Relaxed surfaces of GaAlO3 (Pna21)

Miller indices refer to the conventional cell with roughly a = 4.9 Å, b = 8.5 Å, c = 9.1 Å. A slab's termination, or an adsorbate's site, needn't be the most stable one. Unless it was free, the lattice is the bulk crystal's, which may come from another functional.

A (010) slab (8 Al, 8 Ga and 24 O atoms), relaxed in r2SCAN with the first 20 atoms held:
40
Lattice="4.8865 0 0 0 9.1411 0 0 0 22.7775" pbc="T T F"
O 2.406 5.763 9.836
O 4.199 7.933 9.888
O 2.548 1.272 9.968
O 0.751 3.689 9.981
Al 3.984 4.672 10.017
Ga 0.843 1.845 10.12
Al 0.958 7.131 10.074
Ga 3.305 9.048 11.065
O 0.124 5.792 11.235
O 3.256 3.671 11.38
O 1.631 8.242 11.397
O 4.763 1.221 11.542
Ga 1.581 4.477 11.712
Al 3.928 2.56 12.704
Ga 4.043 6.415 12.658
Al 0.903 0.101 12.76
O 2.338 5.843 12.81
O 4.135 8.26 12.796
O 2.48 1.193 12.941
O 0.687 3.362 12.89
O 2.194 1.109 6.907
O 4.395 8.097 7.036
Ga 0.923 9.108 7.478
Ga 3.152 1.846 8.214
Al 3.594 7.349 8.349
O 2.971 3.723 8.449
O 0.023 1.383 8.536
O 1.861 7.808 8.557
Al 1.523 4.702 8.734
O 0.003 5.721 8.68
Al 3.364 0.131 14.043
O 4.883 1.151 14.098
O 3.025 3.238 14.22
O 4.864 5.953 14.241
O 1.916 8.293 14.328
Al 1.293 2.779 14.428
Ga 1.735 6.416 14.564
Ga 3.963 4.538 15.299
O 0.491 3.527 15.741
O 2.692 5.68 15.871

A (010) slab (8 Al, 8 Ga and 24 O atoms), relaxed in r2SCAN with the first 23 atoms held:
40
Lattice="4.8865 0 0 0 9.1411 0 0 0 22.7775" pbc="T T F"
O 2.194 1.109 5.657
O 4.395 8.097 5.786
Ga 0.923 9.108 6.228
Ga 3.152 1.846 6.964
Al 3.594 7.349 7.099
O 2.971 3.723 7.199
O 0.023 1.383 7.286
O 1.861 7.808 7.307
O 0.003 5.721 7.43
Al 1.523 4.702 7.484
O 2.406 5.763 8.586
O 4.199 7.933 8.638
O 2.548 1.272 8.718
O 0.751 3.689 8.731
Al 3.984 4.672 8.767
Al 0.958 7.131 8.824
Ga 0.843 1.845 8.87
Ga 3.305 9.048 9.815
O 0.124 5.792 9.985
O 3.256 3.671 10.13
O 1.631 8.242 10.147
O 4.763 1.221 10.292
Ga 1.581 4.477 10.462
Al 3.821 2.533 11.421
Al 0.976 0.061 11.544
Ga 4.112 6.312 11.508
O 2.537 1.104 11.561
O 0.544 3.417 11.622
O 2.377 5.787 11.646
O 4.279 8.175 11.55
Al 3.441 0.082 12.734
O 0.049 1.129 12.851
O 2.913 3.146 12.969
O 4.869 5.92 13.115
O 1.986 8.278 13.073
Al 1.156 2.766 13.166
Ga 1.745 6.406 13.363
Ga 3.878 4.464 14.096
O 0.385 3.449 14.528
O 2.637 5.613 14.681

A (010) slab with OH added as an adsorbate (16 Al, 16 Ga, 1 H and 49 O atoms, net moment 1 μB), relaxed in r2SCAN with the first 46 atoms held:
82
Lattice="-9.773 0 0 -4.8865 -9.1411 0 0 0 22.7775" pbc="T T F"
O -12.465 -8.032 5.657
O -7.579 -8.032 5.657
O -10.264 -1.044 5.786
O -5.378 -1.044 5.786
Ga -8.85 -0.033 6.228
Ga -3.963 -0.033 6.228
Ga -11.508 -7.295 6.964
Ga -6.621 -7.295 6.964
Al -6.179 -1.792 7.099
Al -1.293 -1.792 7.099
O -11.688 -5.418 7.199
O -6.802 -5.418 7.199
O -9.75 -7.758 7.286
O -4.864 -7.758 7.286
O -7.912 -1.333 7.307
O -3.025 -1.333 7.307
O -9.77 -3.42 7.43
O -4.883 -3.42 7.43
Al -8.25 -4.439 7.484
Al -3.364 -4.439 7.484
O -7.367 -3.378 8.586
O -2.48 -3.378 8.586
O -5.574 -1.208 8.638
O -0.687 -1.208 8.638
O -12.111 -7.869 8.718
O -7.225 -7.869 8.718
O -9.022 -5.452 8.731
O -4.135 -5.452 8.731
Al -10.676 -4.469 8.767
Al -5.789 -4.469 8.767
Al -8.815 -2.01 8.824
Al -3.928 -2.01 8.824
Ga -8.93 -7.296 8.87
Ga -4.043 -7.296 8.87
Ga -6.468 -0.093 9.815
Ga -1.581 -0.093 9.815
O -9.649 -3.349 9.985
O -4.763 -3.349 9.985
O -11.404 -5.47 10.13
O -6.517 -5.47 10.13
O -8.142 -0.899 10.147
O -3.256 -0.899 10.147
O -9.897 -7.92 10.292
O -5.01 -7.92 10.292
Ga -8.192 -4.664 10.462
Ga -3.305 -4.664 10.462
Al -10.777 -6.618 11.441
Al -5.909 -6.586 11.4
Al -13.735 -9.051 11.547
Ga -5.672 -2.821 11.487
Ga -10.589 -2.729 11.467
O -5.53 -0.968 11.508
Al -8.803 -9.119 11.555
O -12.147 -8.032 11.568
O -7.309 -7.944 11.615
O -4.292 -5.716 11.615
O -2.51 -3.374 11.638
O -7.412 -3.298 11.595
O -0.681 -0.877 11.614
O -9.163 -5.772 11.656
Al -11.243 -9.069 12.713
O -9.78 -8.03 12.837
O -4.811 -7.956 12.838
O -6.754 -5.773 12.799
Al -6.474 -8.894 12.946
O -2.99 -0.93 12.941
O -11.702 -6.012 12.998
O -9.797 -3.222 13.045
Al -8.351 -6.621 13.13
O -4.956 -3.179 13.139
O -7.787 -0.881 13.11
Al -3.712 -6.403 13.16
Ga -8.046 -2.737 13.293
Ga -3.153 -2.734 13.338
Ga -10.736 -4.657 13.955
Ga -5.854 -4.665 14.011
O -7.304 -7.877 14.231
O -9.238 -5.652 14.425
O -4.49 -5.695 14.527
O -7.276 -3.679 14.641
O -2.219 -3.551 14.624
H -6.72 -7.378 14.813

A (010) slab (16 Al, 16 Ga and 48 O atoms), relaxed in r2SCAN with the first 46 atoms held:
80
Lattice="-9.773 0 0 -4.8865 -9.1411 0 0 0 22.7775" pbc="T T F"
O -12.465 -8.032 5.657
O -7.579 -8.032 5.657
O -10.264 -1.044 5.786
O -5.378 -1.044 5.786
Ga -8.85 -0.033 6.228
Ga -3.963 -0.033 6.228
Ga -11.508 -7.295 6.964
Ga -6.621 -7.295 6.964
Al -6.179 -1.792 7.099
Al -1.293 -1.792 7.099
O -11.688 -5.418 7.199
O -6.802 -5.418 7.199
O -9.75 -7.758 7.286
O -4.864 -7.758 7.286
O -7.912 -1.333 7.307
O -3.025 -1.333 7.307
O -9.77 -3.42 7.43
O -4.883 -3.42 7.43
Al -8.25 -4.439 7.484
Al -3.364 -4.439 7.484
O -7.367 -3.378 8.586
O -2.48 -3.378 8.586
O -5.574 -1.208 8.638
O -0.687 -1.208 8.638
O -12.111 -7.869 8.718
O -7.225 -7.869 8.718
O -9.022 -5.452 8.731
O -4.135 -5.452 8.731
Al -10.676 -4.469 8.767
Al -5.789 -4.469 8.767
Al -8.815 -2.01 8.824
Al -3.928 -2.01 8.824
Ga -8.93 -7.296 8.87
Ga -4.043 -7.296 8.87
Ga -6.468 -0.093 9.815
Ga -1.581 -0.093 9.815
O -9.649 -3.349 9.985
O -4.763 -3.349 9.985
O -11.404 -5.47 10.13
O -6.517 -5.47 10.13
O -8.142 -0.899 10.147
O -3.256 -0.899 10.147
O -9.897 -7.92 10.292
O -5.01 -7.92 10.292
Ga -8.192 -4.664 10.462
Ga -3.305 -4.664 10.462
Al -10.838 -6.608 11.422
Al -5.952 -6.608 11.422
Al -13.684 -9.079 11.544
Al -8.798 -9.077 11.542
Ga -10.548 -2.829 11.507
Ga -5.661 -2.828 11.507
O -12.123 -8.036 11.562
O -7.237 -8.036 11.563
O -9.228 -5.724 11.621
O -4.342 -5.725 11.621
O -7.395 -3.354 11.646
O -2.509 -3.353 11.646
O -5.495 -0.965 11.55
O -0.609 -0.964 11.55
Al -11.219 -9.057 12.734
Al -6.333 -9.058 12.734
O -9.725 -8.01 12.85
O -4.839 -8.01 12.85
O -11.745 -5.995 12.97
O -6.859 -5.993 12.967
O -9.79 -3.22 13.114
O -4.902 -3.222 13.113
O -7.789 -0.862 13.073
O -2.901 -0.862 13.074
Al -8.615 -6.374 13.164
Al -3.729 -6.374 13.166
Ga -8.028 -2.734 13.362
Ga -3.14 -2.734 13.363
Ga -10.78 -4.677 14.094
Ga -5.894 -4.676 14.094
O -9.383 -5.69 14.525
O -4.501 -5.692 14.528
O -7.135 -3.527 14.68
O -2.247 -3.529 14.68

A (010) slab (16 Al, 16 Ga and 48 O atoms), relaxed in HSE06+D4 with the first 46 atoms held:
80
Lattice="-9.773 0 0 -4.8865 -9.1411 0 0 0 22.7775" pbc="T T F"
O -12.465 -8.032 5.657
O -7.579 -8.032 5.657
O -10.264 -1.044 5.786
O -5.378 -1.044 5.786
Ga -8.85 -0.033 6.228
Ga -3.963 -0.033 6.228
Ga -11.508 -7.295 6.964
Ga -6.621 -7.295 6.964
Al -6.179 -1.792 7.099
Al -1.293 -1.792 7.099
O -11.688 -5.418 7.199
O -6.802 -5.418 7.199
O -9.75 -7.758 7.286
O -4.864 -7.758 7.286
O -7.912 -1.333 7.307
O -3.025 -1.333 7.307
O -9.77 -3.42 7.43
O -4.883 -3.42 7.43
Al -8.25 -4.439 7.484
Al -3.364 -4.439 7.484
O -7.367 -3.378 8.586
O -2.48 -3.378 8.586
O -5.574 -1.208 8.638
O -0.687 -1.208 8.638
O -12.111 -7.869 8.718
O -7.225 -7.869 8.718
O -9.022 -5.452 8.731
O -4.135 -5.452 8.731
Al -10.676 -4.469 8.767
Al -5.789 -4.469 8.767
Al -8.815 -2.01 8.824
Al -3.928 -2.01 8.824
Ga -8.93 -7.296 8.87
Ga -4.043 -7.296 8.87
Ga -6.468 -0.093 9.815
Ga -1.581 -0.093 9.815
O -9.649 -3.349 9.985
O -4.763 -3.349 9.985
O -11.404 -5.47 10.13
O -6.517 -5.47 10.13
O -8.142 -0.899 10.147
O -3.256 -0.899 10.147
O -9.897 -7.92 10.292
O -5.01 -7.92 10.292
Ga -8.192 -4.664 10.462
Ga -3.305 -4.664 10.462
Al -10.836 -6.609 11.405
Al -5.95 -6.609 11.405
Al -13.689 -9.075 11.528
Al -8.803 -9.075 11.528
O -12.128 -8.032 11.542
O -7.242 -8.032 11.542
Ga -10.557 -2.819 11.482
Ga -5.67 -2.819 11.482
O -5.502 -0.96 11.529
O -0.615 -0.96 11.529
O -9.228 -5.731 11.599
O -4.342 -5.731 11.599
O -7.396 -3.348 11.621
O -2.509 -3.348 11.621
Al -11.225 -9.051 12.704
Al -6.339 -9.051 12.704
O -9.732 -8.016 12.83
O -4.846 -8.016 12.83
O -11.746 -5.996 12.938
O -6.86 -5.996 12.938
O -7.789 -0.855 13.042
O -2.903 -0.855 13.042
Al -8.612 -6.379 13.132
Al -3.726 -6.379 13.132
O -9.786 -3.224 13.072
O -4.899 -3.224 13.072
Ga -8.034 -2.726 13.326
Ga -3.148 -2.726 13.326
Ga -10.78 -4.675 14.05
Ga -5.893 -4.675 14.05
O -9.389 -5.693 14.483
O -4.503 -5.693 14.483
O -7.127 -3.52 14.627
O -2.24 -3.52 14.627

A (010) slab with OH added as an adsorbate (16 Al, 16 Ga, 1 H and 49 O atoms, net moment 1 μB), relaxed in HSE06+D4 with the first 46 atoms held:
82
Lattice="-9.773 0 0 -4.8865 -9.1411 0 0 0 22.7775" pbc="T T F"
O -12.465 -8.032 5.657
O -7.579 -8.032 5.657
O -10.264 -1.044 5.786
O -5.378 -1.044 5.786
Ga -8.85 -0.033 6.228
Ga -3.963 -0.033 6.228
Ga -11.508 -7.295 6.964
Ga -6.621 -7.295 6.964
Al -6.179 -1.792 7.099
Al -1.293 -1.792 7.099
O -11.688 -5.418 7.199
O -6.802 -5.418 7.199
O -9.75 -7.758 7.286
O -4.864 -7.758 7.286
O -7.912 -1.333 7.307
O -3.025 -1.333 7.307
O -9.77 -3.42 7.43
O -4.883 -3.42 7.43
Al -8.25 -4.439 7.484
Al -3.364 -4.439 7.484
O -7.367 -3.378 8.586
O -2.48 -3.378 8.586
O -5.574 -1.208 8.638
O -0.687 -1.208 8.638
O -12.111 -7.869 8.718
O -7.225 -7.869 8.718
O -9.022 -5.452 8.731
O -4.135 -5.452 8.731
Al -10.676 -4.469 8.767
Al -5.789 -4.469 8.767
Al -8.815 -2.01 8.824
Al -3.928 -2.01 8.824
Ga -8.93 -7.296 8.87
Ga -4.043 -7.296 8.87
Ga -6.468 -0.093 9.815
Ga -1.581 -0.093 9.815
O -9.649 -3.349 9.985
O -4.763 -3.349 9.985
O -11.404 -5.47 10.13
O -6.517 -5.47 10.13
O -8.142 -0.899 10.147
O -3.256 -0.899 10.147
O -9.897 -7.92 10.292
O -5.01 -7.92 10.292
Ga -8.192 -4.664 10.462
Ga -3.305 -4.664 10.462
Al -10.781 -6.624 11.414
Al -5.894 -6.582 11.38
Ga -10.591 -2.718 11.44
Al -13.737 -9.052 11.534
Al -8.82 -9.125 11.533
Ga -5.694 -2.814 11.453
O -5.543 -0.963 11.49
O -12.154 -8.022 11.556
O -7.341 -7.922 11.62
O -9.169 -5.781 11.639
O -4.285 -5.726 11.594
O -2.499 -3.378 11.627
O -7.423 -3.295 11.574
O -0.694 -0.87 11.598
Al -11.255 -9.065 12.686
O -9.789 -8.036 12.823
O -4.821 -7.959 12.815
O -6.751 -5.778 12.769
Al -6.478 -8.896 12.914
O -2.998 -0.919 12.908
Al -8.311 -6.684 13.022
O -11.703 -6.018 12.976
O -9.789 -3.243 13.005
Al -3.724 -6.409 13.133
O -4.956 -3.182 13.084
O -7.8 -0.874 13.072
Ga -8.038 -2.736 13.281
Ga -3.179 -2.716 13.296
Ga -10.785 -4.628 13.864
Ga -5.866 -4.647 13.983
O -7.299 -7.882 14.201
O -9.276 -5.707 14.375
O -4.5 -5.687 14.483
O -7.281 -3.684 14.598
O -2.228 -3.522 14.577
H -6.712 -7.372 14.765
